Relaxed structures: I4/mmm Ba2SnO4(001) on P4/nmm Bi2OS2(001)

1 cell of Ba2SnO4(001) on 1 of Bi2OS2(001), with [100] along [100]; the film is strained by −4.7% and −4.7% in the plane and +3.8% along its normal. The learned potential PET-MAD placed the film on the substrate, for up to three pairs of terminations. DFT then relaxed up to 6 Å on each side of the interface, with the rest of the substrate held and the rest of the film rigid, and the same atoms of each slab alone.

The interface (6 Ba, 8 Bi, 16 O, 8 S and 3 Sn atoms), relaxed in r2SCAN+rVV10:
41
Lattice="3.9508 0 0 0 3.9508 0 0 0 60.48" pbc="T T F"
S 0.004 1.98 7.422
Bi 1.967 0.002 7.765
S 1.976 0.002 10.251
Bi 0 1.975 11.585
O 0 0 12.84
O 1.975 1.975 12.84
Bi 1.975 0 14.095
S 0 1.975 15.446
Bi 0 1.975 17.95
S 1.975 0 18.311
S 0 1.975 21.289
Bi 1.975 0 21.65
S 1.975 0 24.154
Bi 0 1.975 25.505
O 0 0 26.76
O 1.975 1.975 26.76
Bi 1.975 0 28.015
S 3.95 1.978 29.356
S 1.975 0.004 31.919
Bi 3.949 1.984 31.851
Ba 1.97 0.02 35.147
O 3.945 1.996 35.054
O 3.945 0.021 37.186
O 1.969 1.997 37.186
Sn 3.945 1.996 37.175
Ba 1.969 0.021 39.227
O 3.945 1.996 39.307
O 1.968 0.021 41.927
Ba 3.945 1.996 42.009
Sn 1.968 0.021 44.061
O 3.943 0.021 44.061
O 1.97 1.996 44.06
Ba 3.944 1.996 46.112
O 1.968 0.021 46.196
O 3.943 2 48.808
Ba 1.966 0.021 48.893
O 3.943 0.022 50.94
O 1.968 1.997 50.941
Sn 3.943 1.998 50.94
Ba 1.969 0.022 52.996
O 3.942 1.998 53.035

The strained slab of I4/mmm Ba2SnO4(001) alone (6 Ba, 12 O and 3 Sn atoms), relaxed in r2SCAN+rVV10:
21
Lattice="3.9508 0 0 0 3.9508 0 0 0 32" pbc="T T F"
O 3.942 1.997 7.019
Ba 1.968 0.024 7.072
O 3.942 0.022 9.117
O 1.967 1.997 9.117
Sn 3.942 1.998 9.116
Ba 1.967 0.022 11.168
O 3.942 1.998 11.246
O 1.966 0.022 13.866
Ba 3.943 1.997 13.948
Sn 1.966 0.021 16
O 3.941 0.022 16
O 1.968 1.997 15.999
O 1.966 0.022 18.134
Ba 3.942 1.997 18.051
O 3.941 2.001 20.747
Ba 1.964 0.022 20.832
O 3.941 0.023 22.879
O 1.966 1.998 22.88
Sn 3.941 1.999 22.879
Ba 1.967 0.022 24.935
O 3.94 1.999 24.974
